Relaxed structures from a DFT study of a Ge dangling bond (backed by two Si and one Ge) near the interface of SiO2 on relaxed Si0.5Ge0.5(001)

They can include metastable forms and reference structures, such as a clean host or a free molecule. Learned potentials proposed many of the starting structures, and made any amorphous part.

A periodic cell (Ge47H3O72Si89, net moment 1 μB), relaxed in r2SCAN:
211
Lattice="11.1006 0 0 0 11.1006 0 0.0499 0.6202 30.3851" pbc="T T T"
O 10.448 5.538 0.127
O 10.955 0.371 0.324
O 5.372 9.19 0.41
O 3.534 10.967 0.445
Ge 6.644 1.164 0.526
Ge 1.688 7.329 0.485
Si 4.699 4.787 0.702
Si 6.619 6.305 0.737
Si 0.965 1.481 0.798
Si 9.931 10.283 0.809
Si 9.525 4.451 0.905
Si 5.855 8.307 1.71
Si 2.712 0.33 1.822
Ge 5.63 2.936 1.918
Si 2.855 5.745 1.879
Ge 0.108 8.574 1.927
Si 8.235 0.167 2.05
Ge 10.977 3.041 2.108
Si 8.198 5.653 2.321
Ge 4.236 7.188 3.23
Ge 4.128 1.594 3.291
Si 1.459 4.387 3.307
Ge 9.734 7.181 3.349
Si 6.981 9.745 3.301
Si 1.535 9.904 3.3
Ge 9.6 1.576 3.46
Si 6.938 4.172 3.549
Ge 5.534 11.184 4.644
Ge 0.04 0.129 4.697
Si 2.789 2.997 4.709
Ge 0.036 5.723 4.718
Ge 5.513 5.682 4.737
Si 2.861 8.538 4.697
Si 8.373 8.528 4.766
Si 8.328 2.924 4.925
Ge 1.435 1.568 6.095
Si 4.117 4.338 6.142
Ge 1.466 7.131 6.093
Ge 6.996 7.081 6.106
Si 4.164 9.884 6.117
Si 9.731 9.888 6.133
Ge 6.934 1.461 6.155
Si 9.738 4.353 6.155
Ge 0.042 2.974 7.516
Ge 5.55 2.954 7.507
Si 2.769 5.699 7.515
Si 8.349 5.69 7.519
Ge 0.043 8.526 7.513
Ge 5.587 8.525 7.491
Si 2.793 11.244 7.492
Si 8.35 11.211 7.527
Ge 4.138 1.549 8.907
Ge 9.713 1.548 8.89
Si 1.43 4.336 8.911
Si 6.989 4.312 8.893
Ge 4.157 7.109 8.876
Ge 9.704 7.106 8.9
Si 1.449 9.889 8.907
Si 6.987 9.87 8.906
Si 2.794 2.98 10.284
Si 8.362 2.957 10.276
Ge 5.562 5.685 10.265
Ge 11.101 5.67 10.291
Si 2.809 8.512 10.284
Si 8.328 8.514 10.28
Ge 0.035 11.248 10.3
Ge 5.583 11.247 10.291
Si 9.686 9.874 11.64
Ge 1.453 1.589 11.7
Ge 7.008 1.576 11.693
Si 4.151 4.337 11.664
Si 9.699 4.301 11.687
Ge 1.439 7.072 11.663
Ge 6.965 7.101 11.673
Si 4.176 9.874 11.664
Si 8.317 5.664 13.034
Ge 11.075 8.482 12.988
Si 2.848 11.259 13.034
Ge 0.034 2.998 13.118
Ge 5.6 3.044 13.057
Si 2.775 5.642 13.08
Ge 5.543 8.503 13.086
Si 8.37 11.234 13.06
Si 1.392 9.88 14.273
Ge 4.26 1.578 14.427
Ge 9.71 7.003 14.409
Si 7.029 9.838 14.423
Ge 9.708 1.567 14.474
Si 6.94 4.442 14.513
Ge 4.077 7.083 14.468
Si 1.457 4.315 14.568
Si 2.627 8.516 15.728
Si 8.326 3.024 15.805
Si 8.386 8.452 15.779
Ge 0.079 11.209 15.778
Ge 5.714 11.239 15.817
Si 2.826 2.862 15.9
Ge 0.061 5.74 15.97
Ge 5.516 5.834 15.967
Ge 3.747 10.252 16.866
Si 2.005 0.843 16.979
Si 10.19 9.4 16.963
Si 0.839 7.755 17.096
Si 7.134 1.56 17.161
Ge 9.799 4.186 17.313
Si 4.22 4.258 17.251
Si 6.941 7.324 17.28
O 8.365 0.914 18.07
O 7.584 6.225 18.288
O 6.363 8.488 18.304
H 3.93 9.871 18.328
Si 5.494 2.631 18.418
O 3.269 5.071 18.368
O 9.79 9.831 18.51
O 1.826 0.734 18.641
O 1.061 7.651 18.745
O 4.326 1.55 18.829
Si 8.78 5.477 19.074
Si 8.905 10.995 19.203
O 0.862 5.182 19.527
Si 2.885 1.544 19.565
O 2.217 2.997 19.625
Si 2.348 4.577 19.612
O 9.828 6.614 19.596
O 6.175 3.106 19.813
Si 0.328 6.684 19.818
Si 6.536 9.102 19.796
O 7.578 10.331 19.86
O 9.84 0.669 20.296
O 5.09 9.624 20.343
O 8.11 4.773 20.381
Si 6.668 4.211 20.867
O 5.541 5.371 20.91
O 7.048 7.968 20.857
O 2.955 4.999 21.041
O 3.151 1.02 21.055
O 3.874 7.415 21.087
O 0.668 7.133 21.327
Si 4.17 5.899 21.566
Si 4.298 8.9 21.567
Si 10.396 11.395 21.779
O 2.998 9.721 22.035
O 9.91 9.872 21.991
O 0.896 11.413 22.046
Si 2.494 11.253 22.238
O 6.818 3.472 22.284
Si 6.82 7.951 22.465
O 5.398 8.699 22.764
O 9.714 1.261 22.868
Si 0.521 6.886 22.913
O 6.833 6.441 23.024
O 4.178 5.792 23.18
O 10.998 5.439 23.267
O 7.985 8.693 23.257
Si 9.525 9.097 23.343
O 1.941 7.058 23.648
O 10.583 7.925 23.555
O 3.039 0.639 23.681
Si 6.491 3.053 23.805
O 5.086 2.28 23.923
Si 9.206 1.963 24.226
O 9.712 3.469 24.189
O 7.596 1.982 24.293
Si 3.19 6.325 24.352
Si 10.072 4.982 24.512
Si 7.134 5.919 24.533
O 9.588 10.022 24.629
Si 3.989 1.418 24.738
O 6.524 4.422 24.691
O 8.735 5.871 24.692
O 2.734 5.059 25.23
O 3.932 7.4 25.296
O 3.064 2.473 25.527
O 9.761 1.267 25.579
O 6.509 6.98 25.594
O 4.677 11.533 25.84
O 10.881 5.082 25.9
Si 10.134 10.826 25.876
O 0.64 10.658 26.017
Si 3.139 3.898 26.265
Si 5.173 7.575 26.32
O 5.241 9.133 26.763
O 4.586 4.168 26.93
Si 4.487 10.531 27.114
O 9.454 10.229 27.22
O 2.895 10.295 27.308
Si 1.424 10.915 27.416
O 2.13 3.876 27.501
Si 10.605 5.039 27.484
O 1.358 1.391 27.705
O 4.95 6.684 27.653
O 9.101 5.552 27.814
O 10.792 3.523 28.068
Si 5.145 5.134 28.096
O 6.695 4.703 28.25
O 0.567 6.055 28.18
Si 1.168 2.87 28.291
O 5.009 11.145 28.538
Si 10.141 9.693 28.583
O 0.604 10.159 28.59
O 10.189 8.098 28.758
Si 7.968 5.392 28.954
Si 0.163 7.046 29.399
O 4.401 4.965 29.525
O 7.439 6.791 29.63
H 7.416 2.299 29.675
O 1.579 2.853 29.846
O 9.316 10.328 29.813
O 8.578 4.438 30.134
Si 5.05 11.266 30.178
H 2.768 8.95 30.352

A periodic cell (Ge47H3O72Si89, charge +1), relaxed in r2SCAN:
211
Lattice="11.1006 0 0 0 11.1006 0 0.0499 0.6202 30.3851" pbc="T T T"
O 10.467 5.53 0.127
O 10.963 0.367 0.334
O 5.373 9.184 0.41
O 3.538 10.962 0.447
Ge 6.646 1.155 0.515
Ge 1.689 7.327 0.467
Si 4.699 4.779 0.693
Si 6.626 6.296 0.728
Si 0.968 1.482 0.795
Si 9.932 10.281 0.802
Si 9.534 4.447 0.891
Si 5.861 8.303 1.706
Si 2.72 0.328 1.82
Ge 5.635 2.93 1.911
Si 2.854 5.744 1.871
Ge 0.112 8.567 1.921
Si 8.236 0.17 2.048
Ge 10.976 3.04 2.115
Si 8.208 5.652 2.316
Ge 4.236 7.185 3.219
Ge 4.135 1.595 3.285
Si 1.463 4.386 3.299
Ge 9.74 7.179 3.341
Si 6.989 9.742 3.294
Si 1.535 9.901 3.289
Ge 9.599 1.575 3.457
Si 6.943 4.171 3.535
Ge 5.542 11.183 4.644
Ge 0.047 0.128 4.699
Si 2.796 2.998 4.708
Ge 0.042 5.723 4.72
Ge 5.517 5.688 4.732
Si 2.865 8.537 4.695
Si 8.376 8.527 4.767
Si 8.327 2.927 4.929
Ge 1.442 1.568 6.09
Si 4.125 4.339 6.133
Si 9.742 4.352 6.15
Ge 1.473 7.132 6.087
Ge 7.001 7.079 6.101
Si 4.169 9.883 6.109
Si 9.737 9.886 6.127
Ge 6.939 1.459 6.152
Ge 0.049 2.973 7.52
Ge 5.552 2.954 7.513
Si 2.779 5.701 7.52
Si 8.353 5.691 7.525
Ge 0.049 8.525 7.519
Ge 5.592 8.524 7.496
Si 2.801 11.244 7.496
Si 8.358 11.209 7.533
Ge 4.144 1.547 8.908
Ge 9.719 1.548 8.889
Si 1.438 4.335 8.907
Si 6.994 4.311 8.891
Ge 4.163 7.111 8.876
Ge 9.711 7.106 8.9
Si 1.457 9.889 8.905
Si 6.991 9.869 8.904
Si 2.8 2.979 10.293
Si 8.366 2.955 10.284
Ge 5.569 5.684 10.276
Ge 11.11 5.67 10.299
Si 2.814 8.512 10.293
Si 8.333 8.513 10.288
Ge 0.042 11.248 10.308
Ge 5.591 11.246 10.302
Si 9.691 9.874 11.643
Ge 1.459 1.587 11.705
Ge 7.014 1.575 11.698
Si 4.156 4.337 11.669
Si 9.706 4.301 11.689
Ge 1.447 7.072 11.666
Ge 6.97 7.104 11.677
Si 4.182 9.873 11.668
Si 8.323 5.663 13.043
Ge 11.082 8.479 12.997
Si 2.855 11.258 13.045
Ge 0.037 2.996 13.128
Ge 5.606 3.042 13.069
Si 2.781 5.642 13.091
Ge 5.547 8.501 13.099
Si 8.376 11.233 13.07
Si 1.4 9.877 14.279
Ge 4.266 1.575 14.436
Ge 9.712 7.005 14.413
Si 7.036 9.837 14.43
Ge 9.716 1.562 14.483
Si 6.944 4.445 14.519
Ge 4.082 7.08 14.478
Si 1.463 4.311 14.574
Si 2.633 8.514 15.736
Si 8.328 3.019 15.812
Si 8.39 8.449 15.788
Ge 0.086 11.202 15.787
Ge 5.72 11.236 15.826
Si 2.833 2.859 15.908
Ge 0.066 5.738 15.979
Ge 5.521 5.83 15.978
Ge 3.753 10.248 16.876
Si 2.013 0.838 16.987
Si 10.193 9.396 16.973
Si 0.845 7.754 17.107
Si 7.14 1.556 17.172
Ge 9.778 4.211 17.308
Si 4.224 4.255 17.262
Si 6.942 7.324 17.291
O 8.376 0.908 18.067
O 7.585 6.221 18.293
O 6.365 8.489 18.306
H 3.94 9.864 18.336
Si 5.497 2.625 18.431
O 3.267 5.072 18.365
O 9.788 9.823 18.514
O 1.829 0.727 18.643
O 4.327 1.544 18.832
O 1.067 7.649 18.75
Si 8.777 5.484 19.094
Si 8.906 10.991 19.21
O 0.862 5.181 19.523
Si 2.886 1.54 19.572
O 2.218 2.994 19.61
Si 2.348 4.575 19.613
O 9.832 6.617 19.597
O 6.182 3.102 19.819
Si 0.332 6.682 19.826
Si 6.534 9.102 19.803
O 7.573 10.334 19.857
O 9.842 0.665 20.297
O 5.086 9.619 20.342
O 8.112 4.769 20.391
Si 6.667 4.208 20.878
O 5.542 5.368 20.908
O 7.05 7.967 20.859
O 2.957 4.991 21.039
O 3.148 1.02 21.06
O 3.872 7.41 21.087
O 0.672 7.131 21.331
Si 4.17 5.895 21.568
Si 4.294 8.895 21.569
Si 10.394 11.389 21.783
O 2.995 9.717 22.033
O 9.908 9.865 21.989
O 0.893 11.409 22.047
Si 2.49 11.248 22.242
O 6.813 3.469 22.293
Si 6.82 7.948 22.469
O 5.397 8.694 22.764
O 9.706 1.253 22.868
Si 0.522 6.882 22.918
O 6.832 6.436 23.024
O 4.18 5.785 23.181
O 10.997 5.434 23.263
O 7.985 8.688 23.26
Si 9.525 9.092 23.345
O 10.586 7.922 23.559
O 3.035 0.632 23.683
O 1.943 7.05 23.65
Si 6.486 3.049 23.815
O 5.076 2.284 23.933
Si 9.197 1.958 24.224
O 9.696 3.466 24.175
O 7.587 1.972 24.297
Si 3.191 6.316 24.353
Si 10.067 4.975 24.504
Si 7.136 5.915 24.534
O 9.591 10.02 24.629
Si 3.984 1.412 24.74
O 6.527 4.419 24.698
O 8.737 5.871 24.693
O 2.734 5.049 25.229
O 3.932 7.389 25.299
O 3.053 2.459 25.538
O 9.759 1.269 25.579
O 6.512 6.976 25.596
O 4.673 11.524 25.839
O 10.88 5.062 25.893
Si 10.133 10.828 25.873
O 0.639 10.663 26.024
Si 3.136 3.888 26.263
Si 5.174 7.567 26.319
O 5.239 9.124 26.768
O 4.584 4.155 26.929
Si 4.484 10.523 27.109
O 9.45 10.229 27.218
O 2.893 10.29 27.319
Si 1.422 10.911 27.422
O 2.13 3.875 27.504
Si 10.605 5.031 27.474
O 1.358 1.384 27.73
O 4.952 6.675 27.655
O 9.101 5.547 27.809
O 10.792 3.522 28.078
Si 5.143 5.124 28.089
O 0.563 6.056 28.166
Si 1.168 2.87 28.294
O 6.692 4.69 28.256
O 5.01 11.139 28.536
Si 10.136 9.69 28.577
O 0.601 10.148 28.595
O 10.175 8.095 28.767
Si 7.968 5.385 28.944
Si 0.159 7.043 29.384
O 4.398 4.957 29.523
O 7.444 6.785 29.627
H 7.422 2.301 29.671
O 9.313 10.329 29.812
O 1.578 2.863 29.854
O 8.581 4.437 30.131
Si 5.05 11.257 30.169
H 2.773 8.953 30.354

A periodic cell (Ge47H3O72Si89, net moment 1 μB), relaxed in HSE06:
211
Lattice="11.1006 0 0 0 11.1006 0 0.0499 0.6202 30.3851" pbc="T T T"
O 10.435 5.552 0.154
O 10.951 0.359 0.352
O 5.375 9.182 0.426
Ge 6.649 1.155 0.532
Ge 1.689 7.319 0.505
O 3.544 10.958 0.463
Si 4.704 4.791 0.728
Si 0.963 1.472 0.795
Si 6.622 6.301 0.768
Si 9.932 10.269 0.828
Si 9.523 4.454 0.925
Si 5.856 8.304 1.726
Si 2.713 0.33 1.826
Ge 5.636 2.929 1.925
Si 2.858 5.742 1.901
Ge 0.114 8.566 1.946
Si 8.236 0.159 2.06
Ge 10.986 3.039 2.114
Si 8.2 5.649 2.346
Ge 4.238 7.189 3.243
Ge 4.128 1.595 3.299
Si 1.465 4.382 3.321
Si 6.984 9.74 3.313
Si 1.54 9.905 3.309
Ge 9.736 7.18 3.367
Ge 9.602 1.574 3.464
Si 6.938 4.163 3.561
Ge 5.535 11.181 4.647
Ge 0.042 0.128 4.702
Si 2.793 2.996 4.72
Ge 0.04 5.717 4.728
Ge 5.515 5.68 4.743
Si 2.864 8.541 4.706
Si 8.375 8.527 4.779
Si 8.332 2.92 4.934
Ge 1.438 1.565 6.101
Si 4.119 4.338 6.149
Ge 1.469 7.13 6.099
Ge 6.999 7.076 6.113
Si 4.166 9.885 6.125
Si 9.734 9.889 6.139
Ge 6.936 1.456 6.16
Si 9.739 4.35 6.162
Ge 0.045 2.973 7.52
Ge 5.553 2.953 7.509
Si 2.772 5.698 7.519
Si 8.352 5.686 7.524
Ge 0.046 8.526 7.517
Ge 5.589 8.524 7.494
Si 2.796 11.243 7.497
Si 8.354 11.208 7.532
Ge 4.14 1.55 8.91
Ge 9.716 1.547 8.893
Si 1.435 4.334 8.913
Si 6.994 4.31 8.895
Ge 4.159 7.109 8.879
Ge 9.706 7.106 8.903
Si 1.454 9.888 8.91
Si 6.991 9.867 8.907
Si 2.797 2.981 10.286
Si 8.365 2.957 10.276
Ge 5.567 5.684 10.265
Ge 11.105 5.669 10.291
Si 2.811 8.512 10.285
Si 8.33 8.513 10.281
Ge 0.039 11.248 10.3
Ge 5.588 11.245 10.29
Si 9.689 9.874 11.637
Ge 1.457 1.588 11.702
Ge 7.012 1.575 11.69
Si 4.153 4.338 11.662
Si 9.701 4.302 11.684
Ge 1.444 7.072 11.663
Ge 6.968 7.101 11.675
Si 4.178 9.874 11.662
Si 8.322 5.663 13.031
Ge 11.077 8.483 12.984
Si 2.854 11.256 13.032
Ge 0.036 3.001 13.114
Ge 5.604 3.045 13.051
Si 2.78 5.642 13.076
Ge 5.543 8.504 13.086
Si 8.375 11.233 13.054
Si 1.398 9.879 14.268
Ge 4.264 1.577 14.421
Ge 9.713 7.005 14.405
Si 7.036 9.84 14.415
Ge 9.71 1.567 14.468
Si 6.945 4.439 14.505
Ge 4.076 7.084 14.469
Si 1.461 4.319 14.56
Si 2.623 8.518 15.727
Si 8.327 3.021 15.798
Si 8.39 8.456 15.771
Ge 0.088 11.212 15.764
Ge 5.722 11.242 15.808
Si 2.829 2.864 15.885
Ge 0.065 5.744 15.959
Ge 5.525 5.831 15.957
Ge 3.751 10.257 16.855
Si 2.014 0.849 16.963
Si 10.193 9.41 16.951
Si 0.832 7.758 17.094
Si 7.137 1.564 17.16
Si 4.223 4.253 17.233
Ge 9.812 4.178 17.298
Si 6.951 7.319 17.27
O 8.356 0.93 18.087
O 3.276 5.066 18.348
O 7.613 6.22 18.261
O 6.37 8.473 18.299
H 3.936 9.873 18.317
Si 5.486 2.63 18.404
O 9.793 9.853 18.49
O 1.826 0.749 18.623
O 1.043 7.646 18.742
O 4.321 1.544 18.802
Si 8.786 5.46 19.063
Si 8.906 10.999 19.202
Si 2.889 1.546 19.549
O 0.874 5.177 19.505
O 2.235 3.002 19.617
Si 2.362 4.58 19.595
O 9.831 6.584 19.608
O 6.14 3.11 19.806
Si 0.328 6.668 19.815
Si 6.539 9.094 19.786
O 7.586 10.317 19.847
O 9.834 0.662 20.306
O 5.095 9.62 20.322
O 8.097 4.748 20.353
Si 6.659 4.2 20.857
O 5.547 5.369 20.928
O 7.043 7.968 20.853
O 3.158 1.025 21.037
O 2.965 5.013 21.017
O 3.89 7.423 21.095
O 0.669 7.102 21.327
Si 4.173 5.905 21.566
Si 4.308 8.912 21.557
Si 10.41 11.403 21.784
O 3.011 9.736 22.022
O 9.943 9.881 22.013
O 0.91 11.431 22.032
Si 2.505 11.266 22.226
O 6.824 3.456 22.268
Si 6.82 7.968 22.46
O 5.408 8.73 22.753
O 9.735 1.265 22.879
Si 0.514 6.868 22.913
O 6.822 6.465 23.03
O 4.157 5.792 23.177
O 7.99 8.71 23.233
O 10.992 5.425 23.275
Si 9.531 9.092 23.345
O 10.569 7.904 23.54
O 3.046 0.648 23.67
O 1.925 7.047 23.662
Si 6.5 3.046 23.79
O 5.114 2.244 23.913
Si 9.227 1.956 24.24
O 9.768 3.448 24.241
O 7.62 2.003 24.289
Si 3.181 6.322 24.357
Si 10.073 4.977 24.527
Si 7.12 5.914 24.526
Si 4.005 1.409 24.733
O 6.499 4.42 24.663
O 8.717 5.835 24.679
O 9.583 9.98 24.654
O 2.745 5.058 25.243
O 3.931 7.395 25.294
O 3.1 2.482 25.518
O 9.749 1.232 25.587
O 6.503 6.968 25.596
O 4.67 11.52 25.842
O 10.866 5.13 25.917
Si 10.125 10.796 25.89
O 0.63 10.627 26.026
Si 3.151 3.895 26.273
Si 5.169 7.569 26.319
O 5.235 9.127 26.761
O 4.582 4.171 26.962
Si 4.482 10.522 27.118
O 9.45 10.214 27.24
O 2.891 10.291 27.311
Si 1.418 10.902 27.416
O 2.124 3.856 27.491
Si 10.597 5.04 27.497
O 1.345 1.379 27.683
O 4.95 6.685 27.655
O 9.097 5.548 27.843
O 10.785 3.513 28.043
Si 5.144 5.143 28.118
O 0.564 6.031 28.215
Si 1.155 2.855 28.274
O 6.691 4.708 28.278
O 5.003 11.126 28.547
Si 10.147 9.684 28.597
O 0.605 10.159 28.6
O 10.205 8.091 28.763
Si 7.965 5.391 28.982
Si 0.161 7.036 29.42
O 4.403 4.992 29.548
H 7.424 2.292 29.681
O 7.437 6.785 29.662
O 1.555 2.828 29.83
O 9.326 10.31 29.831
O 8.578 4.438 30.158
Si 5.052 11.252 30.186
H 2.77 8.934 30.362

A periodic cell (Ge47H3O72Si89, charge -1), relaxed in HSE06:
211
Lattice="11.1006 0 0 0 11.1006 0 0.0499 0.6202 30.3851" pbc="T T T"
O 10.415 5.568 0.147
O 10.946 0.365 0.346
O 5.37 9.186 0.419
Ge 6.642 1.16 0.531
Ge 1.681 7.324 0.507
O 3.54 10.963 0.456
Si 4.7 4.797 0.728
Si 0.96 1.476 0.79
Si 6.617 6.308 0.768
Si 9.93 10.274 0.829
Si 9.516 4.462 0.925
Si 5.849 8.312 1.725
Si 2.708 0.333 1.823
Ge 5.628 2.934 1.927
Si 2.853 5.747 1.902
Ge 0.107 8.571 1.951
Si 8.231 0.165 2.058
Ge 10.983 3.046 2.107
Si 8.193 5.654 2.347
Ge 4.233 7.196 3.243
Ge 4.12 1.599 3.299
Si 1.457 4.388 3.322
Si 6.977 9.746 3.312
Si 1.536 9.912 3.31
Ge 9.729 7.184 3.371
Ge 9.598 1.581 3.462
Si 6.931 4.169 3.564
Ge 5.529 11.187 4.649
Ge 0.036 0.134 4.704
Si 2.784 3.001 4.721
Ge 0.033 5.722 4.732
Ge 5.509 5.685 4.747
Si 2.858 8.546 4.708
Si 8.366 8.533 4.78
Si 8.326 2.925 4.934
Ge 1.429 1.572 6.105
Ge 1.462 7.137 6.103
Ge 6.991 7.084 6.118
Si 4.159 9.891 6.127
Si 9.725 9.895 6.141
Ge 6.929 1.463 6.163
Si 4.11 4.344 6.152
Si 9.731 4.355 6.167
Ge 0.036 2.978 7.527
Ge 5.544 2.96 7.514
Si 2.764 5.703 7.524
Si 8.344 5.693 7.529
Ge 0.036 8.532 7.522
Ge 5.58 8.53 7.5
Si 2.788 11.249 7.501
Si 8.346 11.215 7.536
Ge 4.13 1.556 8.916
Ge 9.706 1.554 8.902
Si 1.426 4.341 8.919
Si 6.984 4.318 8.902
Ge 4.149 7.114 8.886
Ge 9.697 7.112 8.912
Si 1.443 9.896 8.914
Si 6.983 9.874 8.913
Si 2.788 2.987 10.294
Si 8.354 2.966 10.284
Ge 5.556 5.691 10.274
Ge 11.095 5.673 10.301
Si 2.799 8.519 10.29
Si 8.319 8.52 10.289
Ge 0.03 11.253 10.31
Ge 5.58 11.253 10.297
Si 9.679 9.879 11.648
Ge 1.442 1.599 11.712
Ge 7.001 1.583 11.7
Si 4.144 4.342 11.674
Si 9.689 4.309 11.699
Ge 1.434 7.079 11.672
Ge 6.959 7.106 11.684
Si 4.167 9.881 11.667
Si 8.308 5.672 13.046
Ge 11.058 8.478 12.996
Si 2.843 11.264 13.038
Ge 0.022 3.005 13.133
Ge 5.603 3.058 13.067
Si 2.762 5.641 13.085
Ge 5.531 8.51 13.092
Si 8.37 11.248 13.063
Si 1.384 9.883 14.268
Ge 4.247 1.593 14.429
Ge 9.713 6.994 14.431
Si 7.021 9.856 14.417
Ge 9.668 1.6 14.495
Si 6.959 4.426 14.533
Ge 4.061 7.089 14.472
Si 1.421 4.353 14.583
Si 2.599 8.516 15.729
Si 8.377 8.465 15.759
Ge 0.066 11.225 15.753
Ge 5.714 11.265 15.813
Si 2.795 2.88 15.884
Si 8.404 3.12 15.88
Ge 5.517 5.829 15.946
Ge 11.057 5.671 16.029
Ge 3.732 10.265 16.84
Si 10.193 9.404 16.934
Si 1.989 0.862 16.956
Si 7.155 1.603 17.133
Si 0.8 7.716 17.07
Si 4.213 4.255 17.228
Si 6.979 7.28 17.256
Ge 10.113 3.841 17.491
O 8.327 0.912 18.084
O 7.674 6.154 18.176
O 6.396 8.415 18.31
H 3.931 9.874 18.301
Si 5.483 2.627 18.385
O 3.292 5.068 18.366
O 9.805 9.856 18.477
O 1.818 0.753 18.619
O 1.024 7.636 18.726
O 4.321 1.525 18.764
Si 8.854 5.349 18.957
Si 8.905 10.992 19.185
Si 2.9 1.538 19.529
O 2.267 2.997 19.641
Si 2.385 4.575 19.614
O 0.908 5.181 19.561
O 9.823 6.533 19.58
O 6.073 3.101 19.821
Si 0.308 6.661 19.802
Si 6.563 9.062 19.779
O 7.604 10.288 19.849
O 9.831 0.653 20.3
O 8.099 4.706 20.281
O 5.116 9.595 20.316
Si 6.676 4.197 20.821
O 5.582 5.386 20.934
O 7.064 7.951 20.862
O 3.184 0.999 21.014
O 3.003 4.988 21.041
O 3.896 7.412 21.107
O 0.633 7.134 21.318
Si 4.202 5.895 21.57
Si 4.328 8.9 21.553
Si 10.424 11.402 21.766
O 3.035 9.727 22.028
O 9.946 9.888 22.024
O 0.927 11.417 22.01
O 6.845 3.465 22.25
Si 2.523 11.257 22.204
Si 6.836 7.957 22.46
O 5.426 8.721 22.755
O 9.778 1.277 22.872
Si 0.513 6.886 22.898
O 6.834 6.458 23.042
O 4.185 5.793 23.187
O 8.006 8.692 23.245
O 10.983 5.448 23.275
Si 9.539 9.098 23.353
O 1.936 7.039 23.636
O 10.599 7.93 23.571
O 3.053 0.655 23.653
Si 6.519 3.043 23.762
O 5.132 2.239 23.9
Si 9.245 1.964 24.223
O 9.769 3.462 24.239
O 7.637 1.994 24.262
Si 3.187 6.322 24.343
Si 10.075 4.992 24.527
Si 7.122 5.905 24.532
Si 4.015 1.411 24.712
O 6.518 4.404 24.66
O 8.719 5.845 24.705
O 9.564 9.995 24.66
O 2.746 5.062 25.236
O 3.92 7.398 25.296
O 3.116 2.486 25.505
O 9.764 1.249 25.58
O 6.491 6.95 25.606
O 4.672 11.521 25.831
O 10.872 5.134 25.918
Si 10.124 10.811 25.885
O 0.628 10.626 26.02
Si 3.155 3.898 26.261
Si 5.161 7.568 26.316
O 5.235 9.127 26.756
O 4.582 4.18 26.959
Si 4.483 10.525 27.107
O 9.451 10.239 27.243
O 2.892 10.293 27.301
Si 1.419 10.904 27.407
O 2.127 3.853 27.479
Si 10.598 5.043 27.496
O 1.346 1.382 27.671
O 4.936 6.694 27.66
O 9.097 5.55 27.844
O 10.787 3.515 28.041
Si 5.138 5.152 28.118
O 0.564 6.031 28.221
Si 1.157 2.856 28.266
O 6.686 4.721 28.276
O 5 11.129 28.539
Si 10.15 9.693 28.593
O 0.61 10.166 28.596
O 10.209 8.099 28.745
Si 7.962 5.399 28.981
Si 0.156 7.044 29.417
O 4.399 4.994 29.547
H 7.415 2.295 29.676
O 7.435 6.794 29.662
O 1.557 2.825 29.821
O 9.329 10.309 29.831
O 8.57 4.443 30.157
Si 5.047 11.256 30.181
H 2.761 8.936 30.357
